Relaxed structures: Pnma GeSe(001) on Cc Cu2GeSe3(010)

2 cells of GeSe(001) on 2 of Cu2GeSe3(010), with [010] along [101]; the film is strained by +3.8% and +1.2% in the plane and −3.8% along its normal. The learned potential PET-MAD placed the film on the substrate, for up to three pairs of terminations. DFT then relaxed up to 6 Å on each side of the interface, with the rest of the substrate held and the rest of the film rigid, and the same atoms of each slab alone.

The strained slab of Pnma GeSe(001) alone (40 Ge and 40 Se atoms), relaxed in r2SCAN+rVV10:
80
Lattice="-4.5255 6.4211 0 -8.9833 -6.4211 0 0 0 35.84" pbc="T T F"
Ge -1.474 1.498 6.756
Ge -3.736 4.71 6.755
Se -8.65 -3.638 7.966
Se -10.913 -0.427 7.966
Se -1.13 -0.667 8.131
Se -3.393 2.545 8.131
Ge -3.22 -2.144 8.48
Ge -5.482 1.067 8.481
Ge -7.764 -5.412 9.657
Ge -10.027 -2.201 9.657
Se -5.73 -3.971 10.139
Se -7.993 -0.76 10.139
Se -4.183 -0.421 10.15
Se -6.446 2.79 10.15
Ge -2.103 1.043 10.733
Ge -4.365 4.253 10.733
Ge -6.67 -2.231 11.829
Ge -8.933 0.979 11.829
Se -8.697 -3.661 12.44
Se -1.222 -0.738 12.395
Se -10.96 -0.45 12.44
Se -3.485 2.472 12.395
Ge -3.259 -2.181 12.908
Ge -5.522 1.03 12.908
Ge -7.743 -5.397 14.128
Ge -10.006 -2.186 14.128
Se -5.707 -3.948 14.643
Se -7.97 -0.738 14.643
Se -4.205 -0.445 14.595
Se -6.467 2.766 14.595
Ge -2.172 1.008 15.109
Ge -4.434 4.219 15.109
Ge -6.659 -2.213 16.326
Ge -8.922 0.997 16.326
Se -8.697 -3.661 16.84
Se -1.222 -0.733 16.794
Se -10.96 -0.45 16.84
Se -3.484 2.477 16.794
Ge -3.259 -2.181 17.307
Ge -5.522 1.03 17.307
Ge -7.743 -5.397 18.528
Ge -10.006 -2.186 18.528
Se -5.707 -3.948 19.042
Se -7.97 -0.738 19.042
Se -4.205 -0.445 18.995
Se -6.467 2.766 18.995
Ge -2.172 1.008 19.508
Ge -4.434 4.219 19.508
Ge -6.659 -2.213 20.725
Ge -8.922 0.997 20.725
Se -8.697 -3.661 21.239
Se -1.222 -0.733 21.193
Se -10.96 -0.45 21.239
Se -3.484 2.477 21.193
Ge -3.259 -2.181 21.706
Ge -5.522 1.03 21.706
Ge -7.743 -5.397 22.927
Ge -10.006 -2.186 22.927
Se -5.707 -3.948 23.441
Se -7.97 -0.738 23.441
Se -4.205 -0.445 23.394
Se -6.467 2.766 23.394
Ge -2.183 0.977 24.015
Ge -4.446 4.188 24.015
Ge -6.596 -2.173 25.096
Ge -8.859 1.038 25.096
Se -8.662 -3.623 25.703
Se -1.241 -0.761 25.686
Se -10.924 -0.413 25.703
Se -3.504 2.45 25.686
Ge -3.268 -2.196 26.219
Ge -5.531 1.015 26.219
Ge -7.72 -5.361 27.349
Ge -9.983 -2.15 27.349
Se -5.637 -3.894 27.758
Se -7.9 -0.683 27.758
Se -4.155 -0.427 27.891
Se -6.418 2.783 27.891
Ge -5.956 -1.714 29.11
Ge -8.219 1.497 29.11
